Relaxed structures from a DFT study of one Kr atom on free-standing monolayer h-BN with a six-atom hole (one ring) whose 6 rim atoms each carry one H

They can include metastable forms, forms that only their symmetry keeps from distorting, and reference structures, such as a clean host or a free molecule. Many lattices were held, and may come from another functional. Learned potentials proposed many of the starting structures, and made any amorphous part.

A sheet (33 B, 6 H, 1 Kr and 33 N atoms), relaxed in r2SCAN+rVV10:
73
Lattice="14.9898 0 0 -7.4949 12.9816 0 0 0 14" pbc="T T F"
H 7.496 11.256 5.201
N 6.248 9.368 5.292
N 8.739 9.369 5.343
B 4.989 10.091 5.329
B 7.494 10.061 5.274
N 4.943 11.508 5.335
H 5.813 12.011 5.309
N 11.239 0.728 5.441
B 7.494 5.767 5.436
N 4.995 7.209 5.407
N 7.494 7.209 5.392
N 9.992 7.21 5.429
B -3.747 7.931 5.441
B 3.745 7.931 5.413
B 6.244 7.926 5.363
B 8.744 7.926 5.387
N -3.745 9.369 5.431
N 3.742 9.369 5.382
B -4.992 10.092 5.397
B 2.495 10.095 5.419
N -4.946 11.51 5.428
N 2.49 11.539 5.426
H -5.816 12.013 5.416
B 3.74 12.257 5.4
N 3.749 0.728 5.513
N 6.247 0.723 5.492
N 8.741 0.723 5.47
H 13.499 0.86 5.473
B 5.003 1.446 5.504
B 7.494 1.444 5.484
B 9.986 1.446 5.465
B 2.526 1.459 5.546
B 12.463 1.459 5.472
N 2.505 2.885 5.543
N 4.999 2.887 5.504
N 7.494 2.886 5.483
N 9.99 2.887 5.479
N 12.484 2.884 5.502
B -1.251 3.614 5.525
B 1.249 3.615 5.543
B 3.753 3.611 5.512
B 6.247 3.608 5.483
B 8.741 3.608 5.474
B 11.235 3.61 5.487
N 6.246 5.048 5.457
N 8.742 5.048 5.458
N -1.254 5.056 5.51
N 1.252 5.056 5.517
N 3.749 5.05 5.487
N 11.239 5.05 5.481
B -2.501 5.773 5.487
B -0.001 5.773 5.506
B 2.499 5.773 5.488
B 4.997 5.769 5.451
B 9.991 5.769 5.456
N -2.499 7.213 5.47
N -0.001 7.214 5.487
N 2.497 7.213 5.457
B -1.25 7.934 5.476
B 1.248 7.934 5.465
N -1.249 9.375 5.472
N 1.247 9.375 5.452
B -2.497 10.096 5.461
B -0.001 10.096 5.468
N -2.492 11.539 5.478
N -0.001 11.539 5.473
B -3.742 12.258 5.475
B -1.247 12.26 5.484
B 1.246 12.26 5.459
H 1.49 0.861 5.579
H -0.001 1.941 5.573
N -0.001 2.947 5.559
Kr 7.008 9.697 8.799

A sheet (33 B, 6 H, 1 Kr and 33 N atoms), relaxed in r2SCAN+rVV10:
73
Lattice="14.9898 0 0 -7.4949 12.9816 0 0 0 14" pbc="T T F"
H 13.485 0.86 5.562
H 7.488 11.25 5.597
N 11.23 0.723 5.71
H 1.485 0.857 5.67
B 2.519 1.454 5.742
B 12.453 1.455 5.666
H -0.009 1.933 5.747
N 12.475 2.879 5.732
N 6.241 9.364 5.723
N 8.731 9.364 5.748
B 4.982 10.087 5.722
B 7.487 10.057 5.687
N 4.935 11.504 5.694
H 5.806 12.007 5.668
B 3.731 12.252 5.716
N 3.742 0.723 5.782
N 6.24 0.717 5.813
N 8.733 0.717 5.789
B 4.995 1.44 5.806
B 7.486 1.438 5.808
B 9.978 1.44 5.763
N -0.009 2.939 5.764
N 2.497 2.879 5.777
N 4.991 2.881 5.812
N 7.486 2.881 5.814
N 9.981 2.881 5.782
B -1.259 3.608 5.759
B 1.241 3.608 5.779
B 3.745 3.605 5.804
B 6.239 3.602 5.817
B 8.733 3.602 5.805
B 11.227 3.605 5.775
N -1.262 5.05 5.789
N 1.244 5.05 5.798
N 3.741 5.045 5.811
N 6.238 5.043 5.815
N 8.734 5.043 5.812
N 11.231 5.045 5.801
B -2.508 5.767 5.801
B -0.009 5.767 5.801
B 2.49 5.767 5.805
B 4.989 5.764 5.809
B 7.486 5.762 5.808
B 9.984 5.764 5.808
N -2.507 7.207 5.811
N -0.009 7.208 5.812
N 2.489 7.207 5.803
N 4.988 7.204 5.793
N 7.486 7.203 5.79
N 9.984 7.204 5.805
B -3.755 7.926 5.805
B -1.257 7.928 5.813
B 1.24 7.928 5.805
B 3.737 7.926 5.786
B 6.236 7.92 5.772
B 8.736 7.92 5.784
N -3.752 9.364 5.797
N -1.257 9.37 5.814
N 1.239 9.37 5.799
N 3.734 9.364 5.761
B -4.999 10.087 5.772
B -2.505 10.09 5.806
B -0.009 10.091 5.806
B 2.487 10.09 5.772
N -4.954 11.504 5.778
N -2.5 11.533 5.804
N -0.009 11.534 5.803
N 2.482 11.534 5.757
H -5.825 12.007 5.765
B -3.75 12.252 5.787
B -1.255 12.255 5.808
B 1.238 12.255 5.784
Kr 14.888 0 8.438

A sheet (33 B, 6 H, 1 Kr and 33 N atoms), relaxed in r2SCAN+rVV10:
73
Lattice="14.9898 0 0 -7.4949 12.9816 0 0 0 14" pbc="T T F"
Kr 0.399 0.187 5.487
N 8.747 0.726 8.116
N 11.246 0.731 8.11
B 7.5 1.447 8.14
B 9.992 1.449 8.112
B 12.469 1.462 8.149
N 7.501 2.889 8.135
N 9.996 2.89 8.119
B 8.748 3.611 8.125
B 11.242 3.613 8.136
N 6.252 5.051 8.141
N 8.749 5.051 8.129
N 11.246 5.053 8.139
B 5.003 5.772 8.149
B 7.501 5.77 8.134
B 9.998 5.773 8.137
N 2.504 7.215 8.148
N 5.002 7.212 8.133
N 7.501 7.212 8.141
B 1.254 7.937 8.143
B 3.751 7.934 8.133
B 6.251 7.929 8.137
N 1.253 9.378 8.127
N 3.749 9.372 8.12
N 6.256 9.373 8.146
B 0.005 10.1 8.14
B 2.502 10.099 8.116
B 4.996 10.096 8.116
N 0.005 11.542 8.141
N 2.496 11.542 8.107
N 4.951 11.512 8.084
H 5.822 12.015 8.078
B 1.252 12.264 8.12
B 3.746 12.261 8.098
N 6.254 0.726 8.176
H 13.505 0.863 8.18
B 5.01 1.449 8.223
N 5.006 2.89 8.202
N 12.491 2.887 8.158
B -1.244 3.616 8.195
B 3.76 3.614 8.222
B 6.254 3.611 8.157
N -1.246 5.058 8.172
N 1.259 5.059 8.207
N 3.756 5.053 8.179
B -2.493 5.775 8.152
B 0.006 5.775 8.178
B 2.505 5.776 8.18
N -2.492 7.216 8.152
N 0.006 7.217 8.153
N 9.999 7.213 8.153
B -3.74 7.935 8.164
B -1.243 7.937 8.152
B 8.751 7.929 8.163
N -3.738 9.373 8.194
N -1.242 9.378 8.155
N 8.745 9.373 8.205
B -4.985 10.096 8.231
B -2.49 10.099 8.188
B 7.5 10.067 8.205
N -2.485 11.543 8.213
B -1.241 12.264 8.177
N 3.758 0.732 8.298
H 0.006 1.943 8.276
N 0.006 2.949 8.254
N 2.513 2.889 8.292
B 1.257 3.618 8.258
H 7.498 11.263 8.261
N -4.938 11.512 8.289
H -5.809 12.015 8.32
B -3.734 12.261 8.273
B 2.537 1.465 8.372
H 1.508 0.872 8.513
